Relaxed surfaces of ZrMoN (P4/nmm)

Miller indices refer to the conventional cell with roughly a = 3.2 Å, c = 7.8 Å. A slab's termination, or an adsorbate's site, needn't be the most stable one. Unless it was free, the lattice is the bulk crystal's, which may come from another functional.

A (001) slab with O added as an adsorbate (Mo8N8OZr8), relaxed in RPBE with the first 12 atoms held:
25
Lattice="6.4813 0 0 0 6.4813 0 0 0 20.7289" pbc="T T F"
N 0.81 0.81 6.224
N 4.051 0.81 6.224
N 0.81 4.051 6.224
N 4.051 4.051 6.224
Zr 2.431 2.431 6.483
Zr 5.671 2.431 6.483
Zr 2.431 5.671 6.483
Zr 5.671 5.671 6.483
Mo 0.81 0.81 8.451
Mo 4.051 0.81 8.451
Mo 0.81 4.051 8.451
Mo 4.051 4.051 8.451
Mo 2.419 2.419 9.769
Mo 5.683 2.419 9.769
Mo 2.419 5.683 9.769
Mo 5.683 5.683 9.769
Zr 4.051 0.811 11.73
Zr 0.811 4.051 11.73
Zr 4.052 4.052 11.73
N 2.449 2.449 11.922
N 5.654 2.449 11.923
N 2.449 5.654 11.923
N 5.654 5.654 11.923
Zr 0.811 0.811 12.459
O 0.812 0.812 14.243

A (001) slab with O added as an adsorbate (Mo8N8OZr8), relaxed in RPBE with the first 12 atoms held:
25
Lattice="6.4813 0 0 0 6.4813 0 0 0 20.7289" pbc="T T F"
N 0.81 0.81 6.224
N 4.051 0.81 6.224
N 0.81 4.051 6.224
N 4.051 4.051 6.224
Zr 2.431 2.431 6.483
Zr 5.671 2.431 6.483
Zr 2.431 5.671 6.483
Zr 5.671 5.671 6.483
Mo 0.81 0.81 8.451
Mo 4.051 0.81 8.451
Mo 0.81 4.051 8.451
Mo 4.051 4.051 8.451
Mo 2.389 5.671 9.723
Mo 5.712 5.671 9.723
Mo 2.422 2.431 9.797
Mo 5.68 2.431 9.797
Zr 4.051 0.846 11.691
Zr 4.051 4.015 11.691
N 2.609 5.671 11.742
N 5.493 5.671 11.742
Zr 0.81 0.735 12.114
N 2.378 2.431 12.062
N 5.723 2.431 12.062
Zr 0.81 4.126 12.114
O 0.81 5.671 13.468
